Relaxed structures from a DFT study of Cr on Si's site in Si (Fd-3m)

They can include metastable forms and reference structures, such as a clean host or a free molecule. Learned potentials proposed many of the starting structures, and made any amorphous part.

A periodic cell (CrSi255, net moment 2 μB), relaxed in HSE06:
256
Lattice="-10.8781 10.8781 10.8781 10.8781 -10.8781 10.8781 10.8781 10.8781 -10.8781" pbc="T T T"
Si 9.518 9.519 -9.518
Si 10.881 8.162 -8.159
Si 8.158 10.878 -8.159
Si 9.523 6.804 -6.799
Si 6.798 9.519 -6.799
Si 5.438 5.439 -5.439
Si 10.878 5.439 -5.44
Si 8.158 8.159 -5.44
Si 4.078 4.091 -4.068
Si 9.518 4.08 -4.079
Si 6.798 6.799 -4.079
Si 12.237 6.798 -4.08
Si 4.078 9.519 -4.079
Si 9.517 9.518 -4.08
Si 6.794 12.239 -4.084
Si 4.079 14.956 -4.078
Si 5.438 2.719 -2.719
Si 10.878 2.719 -2.72
Si 16.316 2.72 -2.719
Si 2.717 5.448 -2.711
Si 8.158 5.439 -2.72
Si 13.595 5.431 -2.728
Si 5.438 8.159 -2.72
Si 10.877 8.158 -2.721
Si 2.719 10.879 -2.719
Si 8.15 10.877 -2.728
Si 5.439 13.597 -2.719
Si 2.721 16.31 -2.712
Si 4.079 1.36 -1.359
Si 9.523 1.36 -1.355
Si 14.957 1.36 -1.359
Si 1.359 4.081 -1.359
Si 6.798 4.079 -1.36
Si 12.237 4.078 -1.361
Si 4.079 6.804 -1.355
Si 9.518 6.799 -1.359
Si 14.956 6.787 -1.371
Si 1.36 9.519 -1.359
Si 6.797 9.518 -1.361
Si 4.079 12.238 -1.359
Si 9.506 12.237 -1.371
Si 1.36 14.954 -1.356
Si -0.001 0 0
Si 5.439 0 0
Si 10.881 0 0.003
Si 16.314 0.001 0.003
Si 2.719 2.72 0
Si 8.158 2.719 0
Si 13.597 2.72 0
Si 0 5.44 0.001
Si 5.438 5.439 0
Si 10.877 5.438 0
Si 13.593 8.144 -0.014
Si 2.718 8.162 0.003
Si 8.156 8.158 0
Si 0 10.879 0
Si 5.439 10.878 0
Si 10.863 10.874 -0.014
Si 2.72 13.595 0.002
Si 0.001 16.318 0
Si 4.078 -1.358 1.359
Si 9.518 -1.36 1.361
Si 14.956 -1.36 1.361
Si 1.36 1.359 1.359
Si 6.798 1.359 1.36
Si 12.238 1.361 1.361
Si 17.676 1.36 1.36
Si -1.356 4.075 1.36
Si 4.078 4.079 1.36
Si 9.517 4.078 1.36
Si 14.957 4.079 1.36
Si 1.359 6.799 1.361
Si 6.797 6.798 1.359
Si 12.237 6.796 1.36
Si -1.359 9.519 1.36
Si 4.08 9.52 1.361
Si 9.515 9.518 1.36
Si 1.359 12.237 1.361
Si 6.798 12.238 1.36
Si -1.359 14.959 1.359
Si 4.079 14.957 1.36
Si 1.36 17.677 1.36
Si 5.436 -2.717 2.72
Si 10.877 -2.719 2.72
Si 16.317 -2.719 2.72
Si 2.719 0 2.719
Si 8.158 0 2.72
Si 13.597 0 2.72
Si 0.002 2.717 2.72
Si 5.436 2.717 2.719
Si 10.877 2.72 2.72
Si 16.317 2.72 2.72
Si -2.712 5.432 2.721
Si 2.719 5.439 2.72
Si 8.15 5.431 2.718
Si 13.597 5.438 2.719
Si 10.864 8.145 2.716
Si 0 8.159 2.72
Si 5.439 8.158 2.72
Si -2.718 10.879 2.72
Si 2.719 10.878 2.72
Si 8.157 10.878 2.72
Si 0 13.598 2.719
Si 5.439 13.598 2.72
Si -2.712 16.325 2.718
Si 2.719 16.317 2.719
Si 4.078 -4.079 4.079
Si 9.517 -4.078 4.08
Si 14.957 -4.078 4.08
Si 1.36 -1.358 4.08
Si 6.798 -1.359 4.079
Si 12.238 -1.36 4.078
Si -1.36 1.359 4.079
Si 4.078 1.359 4.08
Si 9.518 1.36 4.079
Si 14.956 1.361 4.078
Si -4.079 4.078 4.08
Si 1.36 4.079 4.079
Si 6.794 4.075 4.08
Si 12.237 4.079 4.08
Si -1.359 6.798 4.08
Si 4.079 6.799 4.079
Si 9.507 6.788 4.079
Si 14.957 6.796 4.08
Si -4.076 9.519 4.079
Si 1.359 9.52 4.079
Si 6.798 9.518 4.08
Si 12.189 9.47 4.128
Si -1.359 12.238 4.08
Si 4.08 12.237 4.078
Si 9.515 12.238 4.079
Si -4.068 14.969 4.079
Si 1.36 14.957 4.079
Si 5.438 -5.439 5.439
Si 10.877 -5.437 5.44
Si 2.719 -2.72 5.439
Si 8.158 -2.719 5.439
Si 13.597 -2.719 5.44
Si -0.001 0 5.439
Si 5.439 0 5.439
Si 10.88 0.001 5.437
Si 16.314 0 5.436
Si -2.72 2.719 5.439
Si 2.719 2.72 5.439
Si 8.158 2.72 5.439
Si 13.597 2.72 5.439
Si -5.439 5.438 5.44
Si 0.001 5.439 5.439
Si 5.439 5.439 5.439
Si 10.878 5.439 5.439
Si -2.718 8.158 5.44
Si 2.72 8.161 5.437
Si 8.158 8.159 5.439
Si 0 10.878 5.44
Si 5.439 10.878 5.44
Si -2.719 13.598 5.439
Si 2.719 13.595 5.436
Si 13.601 8.146 5.452
Si -5.425 10.874 5.453
Si 10.865 10.882 5.452
Si 9.518 -6.799 6.799
Si 6.798 -4.079 6.799
Si 12.237 -4.078 6.8
Si 4.079 -1.36 6.798
Si 9.522 -1.36 6.794
Si 1.359 1.36 6.798
Si 6.799 1.36 6.798
Si 12.238 1.36 6.799
Si -1.36 4.079 6.799
Si 4.08 4.08 6.798
Si 9.518 4.079 6.799
Si -4.08 6.799 6.799
Si 1.359 6.803 6.795
Si 6.798 6.799 6.799
Si 12.238 6.788 6.809
Si -6.799 9.519 6.802
Si -1.359 9.518 6.8
Si 4.079 9.519 6.799
Si 9.507 9.519 6.809
Si -4.068 12.238 6.81
Si 1.36 12.237 6.799
Si 6.797 12.238 6.8
Si 4.079 14.953 6.794
Si 10.877 -8.158 8.16
Si 8.158 -5.439 8.159
Si 5.438 -2.719 8.159
Si 10.878 -2.718 8.159
Si 2.719 0 8.157
Si 8.166 0.002 8.151
Si 0 2.719 8.158
Si 5.439 2.72 8.158
Si 10.878 2.72 8.159
Si -2.719 5.439 8.159
Si 2.721 5.447 8.151
Si 8.158 5.439 8.159
Si -5.439 8.158 8.16
Si 0.001 8.159 8.159
Si 5.439 8.159 8.159
Si 10.878 8.159 8.159
Si -8.159 10.879 8.16
Si -2.712 10.877 8.167
Si 2.719 10.878 8.159
Si 8.151 10.88 8.166
Si 9.517 -9.518 9.52
Si 6.798 -6.799 9.519
Si 9.518 -4.079 9.519
Si 1.359 -1.36 9.516
Si 6.81 -1.359 9.507
Si 4.079 1.36 9.516
Si 9.519 1.361 9.518
Si -4.08 4.079 9.518
Si 1.36 4.091 9.507
Si 6.798 4.079 9.519
Si -6.798 6.798 9.52
Si -1.36 6.799 9.519
Si 4.08 6.8 9.518
Si 9.518 6.799 9.518
Si -9.519 9.519 9.519
Si -4.078 9.518 9.52
Si 1.36 9.518 9.519
Si 6.794 9.518 9.523
Si 8.158 -8.159 10.879
Si 5.438 -5.439 10.879
Si 8.158 -2.719 10.879
Si 5.453 0.004 10.864
Si -2.72 2.719 10.879
Si 2.723 2.733 10.865
Si 8.159 2.72 10.878
Si -5.439 5.439 10.879
Si 0 5.439 10.879
Si 5.439 5.44 10.878
Si -8.159 8.159 10.878
Si -2.72 8.159 10.879
Si 2.719 8.159 10.878
Si 8.159 8.16 10.878
Si 6.81 -4.09 12.239
Si 4.13 -1.411 12.187
Si 1.308 1.41 12.188
Si 6.801 1.36 12.238
Si -1.371 4.091 12.239
Si 4.079 4.082 12.238
Si -4.084 6.804 12.238
Si 1.359 6.8 12.238
Si 6.8 6.8 12.238
Si 5.453 -2.733 13.602
Cr 2.722 0.002 13.596
Si -0.014 2.734 13.602
Si 5.453 2.734 13.594
Si -2.728 5.447 13.599
Si 2.719 5.441 13.598
Si 4.13 1.41 15.009
Si -4.081 4.08 14.958
Si 1.359 4.083 14.958
Si -2.721 2.72 16.318
Si 2.715 2.734 16.332
Si 1.359 1.36 17.68

A periodic cell (CrSi255, charge -1, net moment 3 μB), relaxed in HSE06:
256
Lattice="-10.8781 10.8781 10.8781 10.8781 -10.8781 10.8781 10.8781 10.8781 -10.8781" pbc="T T T"
Si 9.519 9.52 -9.52
Si 10.881 8.161 -8.159
Si 8.158 10.878 -8.16
Si 9.522 6.804 -6.799
Si 6.798 9.519 -6.799
Si 6.806 14.946 -6.797
Si 5.438 5.439 -5.438
Si 10.875 5.436 -5.438
Si 8.158 8.159 -5.439
Si 13.596 8.157 -5.439
Si 8.164 13.59 -5.441
Si 5.448 16.302 -5.441
Si 14.959 4.078 -4.079
Si 6.798 6.798 -4.079
Si 12.236 6.796 -4.079
Si 4.078 9.518 -4.08
Si 9.519 9.517 -4.079
Si 6.798 12.235 -4.082
Si 4.08 14.952 -4.073
Si 2.72 5.438 -2.72
Si 8.159 5.44 -2.717
Si 13.599 5.439 -2.719
Si 5.438 8.16 -2.721
Si 10.879 8.159 -2.718
Si 2.718 10.876 -2.718
Si 8.157 10.878 -2.724
Si 5.439 13.592 -2.718
Si 2.719 16.257 -2.66
Si 14.959 1.361 -1.361
Si 1.358 4.081 -1.359
Si 6.796 4.077 -1.363
Si 12.236 4.078 -1.362
Si 4.081 6.798 -1.359
Si 9.52 6.8 -1.356
Si 1.358 9.517 -1.357
Si 6.799 9.516 -1.362
Si 4.08 12.232 -1.355
Si 4.08 17.67 -1.354
Si 1.358 14.915 -1.318
Si 5.438 0.002 -0.001
Si 10.875 0.002 -0.004
Si 16.316 0 0
Si 2.72 2.72 -0.002
Si 8.159 2.723 0
Si 13.599 2.721 -0.001
Si -0.002 5.44 0
Si 5.445 5.442 0.002
Si 10.887 5.443 0.003
Si 16.31 5.441 0.002
Si 2.721 8.158 0.001
Si 8.165 8.169 0
Si -0.005 10.873 0.004
Si 5.443 10.876 0.001
Si 2.721 13.569 0.028
Si -0.001 16.311 0.006
Si 2.719 19.035 0
Si 4.077 -1.358 1.359
Si 9.522 -1.359 1.364
Si 14.956 -1.359 1.359
Si 1.357 1.363 1.358
Si 6.798 1.361 1.358
Si 12.236 1.361 1.356
Si 17.676 1.361 1.358
Si 4.081 4.081 1.358
Si 9.52 4.084 1.36
Si 14.95 4.084 1.365
Si 1.358 6.8 1.36
Si 6.811 6.801 1.361
Si 12.228 6.813 1.373
Si 4.083 9.516 1.361
Si 9.534 9.515 1.365
Si 1.356 12.22 1.377
Si 6.804 12.235 1.362
Si -1.362 14.956 1.363
Si 4.08 14.952 1.365
Si 1.36 17.675 1.361
Si 5.436 -2.718 2.719
Si 10.881 -2.719 2.721
Si 16.314 -2.719 2.721
Si 2.718 0.002 2.718
Si 8.158 0.001 2.719
Si 13.596 0.001 2.717
Si -0.003 2.723 2.718
Si 5.438 2.72 2.72
Si 10.879 2.722 2.719
Si 16.316 2.72 2.717
Si 2.721 5.441 2.718
Si 8.165 5.44 2.729
Si 13.594 5.448 2.726
Si -0.005 8.159 2.719
Si 5.448 8.16 2.72
Si 10.889 8.183 2.743
Si 2.722 10.87 2.727
Si 8.171 10.88 2.717
Si -0.005 13.593 2.724
Si 5.443 13.596 2.721
Si -2.715 16.325 2.721
Si 2.718 16.315 2.721
Si 4.077 -4.079 4.079
Si 9.519 -4.08 4.08
Si 14.955 -4.08 4.08
Si 1.362 -1.359 4.079
Si 6.798 -1.359 4.079
Si 12.24 -1.359 4.079
Si -1.356 1.356 4.078
Si 4.078 1.36 4.078
Si 9.519 1.361 4.077
Si 14.955 1.361 4.078
Si 1.358 4.083 4.077
Si 6.799 4.078 4.077
Si 12.237 4.081 4.082
Si -1.369 6.801 4.077
Si 4.083 6.801 4.076
Si 9.534 6.805 4.076
Si 14.948 6.787 4.113
Si 1.356 9.519 4.079
Si 6.812 9.519 4.079
Si -1.369 12.236 4.081
Si 4.083 12.236 4.082
Si -4.073 14.97 4.076
Si 1.358 14.955 4.081
Si 5.438 -5.438 5.438
Si 8.158 -2.72 5.438
Si 13.596 -2.72 5.441
Si 0.002 -0.002 5.439
Si 5.436 -0.001 5.438
Si 10.881 0 5.436
Si 16.314 0 5.437
Si 2.718 2.722 5.436
Si 8.157 2.716 5.439
Si 13.597 2.719 5.44
Si -0.005 5.444 5.433
Si 5.443 5.441 5.436
Si 10.876 5.433 5.449
Si -2.731 8.16 5.437
Si 2.722 8.167 5.43
Si 8.171 8.157 5.44
Si -0.005 10.878 5.438
Si 5.448 10.878 5.438
Si 10.889 10.854 5.414
Si -2.732 13.593 5.44
Si 2.721 13.596 5.439
Si 13.588 8.023 5.575
Si 6.798 -4.08 6.799
Si 12.236 -4.08 6.801
Si 4.077 -1.361 6.799
Si 9.522 -1.36 6.794
Si 1.36 1.362 6.797
Si 6.798 1.358 6.795
Si 12.238 1.359 6.8
Si -1.362 4.081 6.794
Si 4.08 4.085 6.792
Si 9.516 4.072 6.8
Si -4.085 6.797 6.8
Si 1.356 6.817 6.78
Si 6.804 6.802 6.795
Si -6.808 9.484 6.811
Si -1.369 9.521 6.796
Si 4.083 9.522 6.796
Si 9.534 9.522 6.793
Si -4.106 12.226 6.786
Si 1.358 12.237 6.797
Si 6.811 12.236 6.796
Si -1.367 14.953 6.798
Si 12.232 6.71 6.887
Si 2.721 5.468 8.129
Si 8.159 -5.442 8.157
Si 5.438 -2.721 8.159
Si 10.875 -2.721 8.161
Si 2.719 0.002 8.157
Si 8.164 -0.001 8.15
Si -0.001 2.726 8.152
Si 5.439 2.722 8.152
Si 10.877 2.713 8.164
Si -2.722 5.44 8.157
Si 8.159 5.439 8.159
Si 10.876 8.148 8.164
Si -5.43 8.16 8.174
Si -0.005 8.164 8.154
Si 5.443 8.161 8.156
Si -2.732 10.88 8.154
Si 2.721 10.879 8.156
Si 8.165 10.868 8.158
Si -5.446 13.596 8.156
Si -0.002 13.597 8.157
Si 5.445 13.595 8.155
Si 6.796 -6.796 9.52
Si 4.072 -4.073 9.522
Si 9.512 -4.079 9.522
Si 1.359 -1.356 9.519
Si 6.806 -1.357 9.506
Si -1.362 1.362 9.511
Si 4.08 1.367 9.512
Si 9.516 1.356 9.519
Si -4.08 4.078 9.519
Si 1.358 4.122 9.475
Si 6.798 4.081 9.517
Si -1.362 6.803 9.516
Si 4.08 6.805 9.513
Si 9.516 6.797 9.525
Si -4.073 9.517 9.53
Si 1.358 9.521 9.515
Si 6.799 9.521 9.52
Si 12.237 9.515 9.516
Si -6.806 12.232 9.513
Si -1.367 12.238 9.513
Si 2.719 2.78 10.817
Si 8.159 -8.159 10.874
Si 2.716 -2.712 10.886
Si 8.146 -2.721 10.882
Si -0.002 0.011 10.871
Si 5.448 -0.001 10.862
Si -2.719 2.72 10.877
Si 8.156 2.719 10.878
Si -5.439 5.437 10.883
Si -0.001 5.446 10.871
Si 5.44 5.445 10.876
Si -2.715 8.161 10.885
Si 2.718 8.161 10.875
Si 8.157 8.159 10.881
Si -10.877 10.878 10.875
Si 1.353 1.449 12.148
Si 9.512 -6.794 12.237
Si 6.773 -4.067 12.249
Si 9.509 -1.361 12.239
Si 4.07 -1.326 12.225
Si 6.793 1.362 12.235
Si -1.362 4.087 12.235
Si 4.08 4.086 12.23
Si -4.08 6.801 12.241
Si 1.36 6.801 12.235
Si 6.798 6.802 12.239
Si 2.71 0.136 13.461
Si 8.146 -5.434 13.595
Si 5.399 -2.707 13.609
Si 8.147 -0.001 13.598
Si -0.003 2.726 13.587
Si 5.448 2.735 13.599
Si -2.722 5.443 13.597
Si 2.719 5.44 13.595
Si 4.07 1.372 14.923
Cr 1.554 -1.359 14.957
Si 6.781 -1.359 14.957
Si -1.344 1.355 14.96
Si -4.079 4.081 14.959
Si 1.359 4.078 14.953
Si 5.399 -0.012 16.304
Si -2.713 2.719 16.306
Si 2.716 2.712 16.31
Si 0.001 5.437 16.316
Si 1.35 1.346 17.663
Si -1.358 4.075 17.676
Si 4.072 4.075 17.671
Si 2.716 -0.007 19.028
Si 0.009 2.717 19.033
Si -1.358 1.359 20.391

A periodic cell (CrSi255, net moment 2 μB), relaxed in DD-r2SCAN (8.5% exact exchange):
256
Lattice="-10.8755 10.8755 10.8755 10.8755 -10.8755 10.8755 10.8755 10.8755 -10.8755" pbc="T T T"
Si 9.516 9.517 -9.516
Si 10.877 8.159 -8.157
Si 8.156 10.875 -8.156
Si 9.52 6.801 -6.797
Si 6.796 9.516 -6.798
Si 5.437 5.438 -5.438
Si 10.875 5.437 -5.438
Si 8.156 8.157 -5.438
Si 4.077 4.088 -4.068
Si 9.516 4.078 -4.078
Si 6.797 6.797 -4.078
Si 12.234 6.796 -4.079
Si 4.077 9.516 -4.078
Si 9.514 9.516 -4.079
Si 6.793 12.235 -4.082
Si 4.078 14.953 -4.077
Si 5.437 2.719 -2.719
Si 10.875 2.718 -2.719
Si 16.312 2.719 -2.718
Si 2.717 5.445 -2.712
Si 8.156 5.438 -2.719
Si 13.592 5.431 -2.726
Si 5.436 8.157 -2.719
Si 10.875 8.156 -2.72
Si 2.718 10.876 -2.719
Si 8.149 10.874 -2.726
Si 5.437 13.594 -2.718
Si 2.72 16.306 -2.712
Si 4.078 1.36 -1.359
Si 9.52 1.36 -1.355
Si 14.953 1.359 -1.359
Si 1.358 4.079 -1.358
Si 6.797 4.078 -1.359
Si 12.234 4.077 -1.36
Si 4.078 6.801 -1.355
Si 9.516 6.798 -1.359
Si 14.952 6.787 -1.369
Si 1.359 9.517 -1.359
Si 6.795 9.516 -1.36
Si 4.078 12.234 -1.359
Si 9.506 12.234 -1.369
Si 1.359 14.95 -1.355
Si -0.001 0 0
Si 5.437 0 0
Si 10.877 -0.001 0.003
Si 16.31 0.001 0.003
Si 2.718 2.719 0
Si 8.156 2.718 0
Si 13.594 2.719 0
Si -0.001 5.438 0.001
Si 5.436 5.437 0
Si 10.875 5.436 0
Si 13.59 8.145 -0.011
Si 2.718 8.159 0.003
Si 8.155 8.156 0
Si -0.001 10.876 0
Si 5.437 10.875 0
Si 10.863 10.872 -0.011
Si 2.719 13.592 0.003
Si 0 16.314 0
Si 4.077 -1.358 1.359
Si 9.516 -1.359 1.36
Si 14.952 -1.36 1.361
Si 1.36 1.358 1.359
Si 6.796 1.359 1.36
Si 12.235 1.36 1.361
Si 17.672 1.359 1.36
Si -1.356 4.074 1.359
Si 4.077 4.078 1.36
Si 9.514 4.077 1.359
Si 14.953 4.078 1.359
Si 1.359 6.797 1.36
Si 6.795 6.796 1.359
Si 12.234 6.794 1.36
Si -1.359 9.516 1.36
Si 4.078 9.517 1.361
Si 9.513 9.516 1.36
Si 1.358 12.234 1.361
Si 6.796 12.235 1.359
Si -1.359 14.955 1.359
Si 4.078 14.954 1.36
Si 1.36 17.673 1.36
Si 5.435 -2.716 2.72
Si 10.875 -2.719 2.719
Si 16.313 -2.719 2.719
Si 2.718 0 2.719
Si 8.156 0 2.719
Si 13.594 0 2.719
Si 0.002 2.716 2.72
Si 5.435 2.716 2.719
Si 10.875 2.719 2.719
Si 16.313 2.719 2.719
Si -2.712 5.431 2.721
Si 2.718 5.438 2.719
Si 8.149 5.431 2.718
Si 13.594 5.437 2.719
Si 10.863 8.145 2.715
Si -0.001 8.156 2.719
Si 5.437 8.156 2.719
Si -2.718 10.876 2.719
Si 2.718 10.875 2.719
Si 8.155 10.875 2.719
Si -0.001 13.595 2.719
Si 5.437 13.595 2.719
Si -2.712 16.32 2.717
Si 2.718 16.313 2.719
Si 4.077 -4.078 4.078
Si 9.514 -4.077 4.079
Si 14.953 -4.078 4.079
Si 1.36 -1.359 4.079
Si 6.796 -1.359 4.079
Si 12.235 -1.36 4.078
Si -1.36 1.359 4.078
Si 4.077 1.358 4.079
Si 9.516 1.359 4.078
Si 14.952 1.36 4.078
Si -4.078 4.077 4.079
Si 1.359 4.078 4.079
Si 6.792 4.074 4.079
Si 12.234 4.078 4.079
Si -1.359 6.796 4.079
Si 4.078 6.797 4.078
Si 9.506 6.787 4.078
Si 14.953 6.795 4.078
Si -4.076 9.516 4.079
Si 1.358 9.517 4.078
Si 6.796 9.516 4.079
Si 12.191 9.473 4.121
Si -1.359 12.235 4.079
Si 4.078 12.234 4.078
Si 9.513 12.235 4.079
Si -4.069 14.964 4.078
Si 1.359 14.954 4.078
Si 5.436 -5.437 5.438
Si 10.875 -5.436 5.438
Si 2.718 -2.719 5.438
Si 8.156 -2.718 5.438
Si 13.594 -2.719 5.438
Si -0.001 0 5.438
Si 5.437 0 5.438
Si 10.877 0.001 5.436
Si 16.31 -0.001 5.435
Si -2.719 2.718 5.438
Si 2.718 2.719 5.438
Si 8.156 2.719 5.437
Si 13.594 2.719 5.438
Si -5.438 5.437 5.438
Si 0 5.437 5.438
Si 5.437 5.438 5.437
Si 10.875 5.438 5.438
Si 13.598 8.145 5.45
Si -2.718 8.156 5.438
Si 2.719 8.159 5.436
Si 8.156 8.157 5.438
Si -5.427 10.872 5.45
Si -0.001 10.875 5.438
Si 5.437 10.876 5.438
Si 10.863 10.879 5.45
Si -2.719 13.594 5.438
Si 2.718 13.592 5.435
Si 9.516 -6.798 6.797
Si 6.797 -4.078 6.797
Si 12.234 -4.077 6.798
Si 4.078 -1.36 6.797
Si 9.519 -1.36 6.793
Si 1.359 1.36 6.797
Si 6.797 1.36 6.796
Si 12.235 1.359 6.797
Si -1.36 4.078 6.797
Si 4.078 4.079 6.796
Si 9.516 4.078 6.797
Si -4.079 6.798 6.797
Si 1.359 6.801 6.793
Si 6.797 6.797 6.797
Si 12.235 6.787 6.807
Si -6.798 9.516 6.8
Si -1.359 9.516 6.798
Si 4.078 9.517 6.797
Si 9.506 9.517 6.807
Si -4.069 12.234 6.807
Si 1.359 12.234 6.797
Si 6.796 12.235 6.798
Si 4.078 14.95 6.793
Si 8.163 0.002 8.15
Si 2.72 5.445 8.15
Si 10.875 -8.156 8.158
Si 8.156 -5.438 8.157
Si 5.437 -2.719 8.157
Si 10.875 -2.718 8.157
Si 2.718 0 8.156
Si 0 2.718 8.157
Si 5.438 2.719 8.156
Si 10.876 2.719 8.156
Si -2.719 5.438 8.157
Si 8.156 5.438 8.157
Si -5.438 8.156 8.158
Si 0 8.157 8.157
Si 5.437 8.157 8.157
Si 10.875 8.157 8.157
Si -8.157 10.876 8.158
Si -2.712 10.874 8.164
Si 2.718 10.875 8.157
Si 8.149 10.877 8.164
Si 9.515 -9.516 9.517
Si 6.797 -6.797 9.516
Si 9.515 -4.078 9.516
Si 1.359 -1.36 9.514
Si 6.806 -1.359 9.506
Si 4.078 1.359 9.514
Si 9.517 1.36 9.515
Si -4.079 4.078 9.516
Si 1.36 4.088 9.507
Si 6.796 4.078 9.517
Si -6.797 6.796 9.517
Si -1.36 6.797 9.516
Si 4.078 6.798 9.515
Si 9.516 6.797 9.516
Si -9.517 9.516 9.517
Si -4.078 9.516 9.517
Si 1.36 9.516 9.517
Si 6.793 9.516 9.52
Si 8.156 -8.157 10.876
Si 5.437 -5.438 10.876
Si 8.156 -2.718 10.876
Si 5.449 0.004 10.864
Si -2.719 2.719 10.876
Si 2.722 2.731 10.864
Si 8.158 2.719 10.875
Si -5.438 5.437 10.876
Si 0 5.438 10.876
Si 5.438 5.439 10.875
Si -8.157 8.156 10.876
Si -2.719 8.157 10.876
Si 2.719 8.157 10.876
Si 8.157 8.157 10.876
Si 6.806 -4.088 12.236
Si 4.121 -1.402 12.192
Si 1.316 1.402 12.192
Si 6.799 1.36 12.235
Si -1.37 4.088 12.236
Si 4.078 4.081 12.235
Si -4.083 6.801 12.235
Si 1.359 6.798 12.235
Si 6.798 6.798 12.235
Si 5.449 -2.73 13.598
Cr 2.718 0 13.595
Si -0.012 2.731 13.598
Si 5.449 2.731 13.591
Si -2.726 5.445 13.596
Si 2.718 5.439 13.595
Si 4.121 1.403 14.997
Si -4.08 4.079 14.954
Si 1.359 4.081 14.954
Si -2.721 2.719 16.314
Si 2.715 2.731 16.325
Si 1.359 1.36 17.675
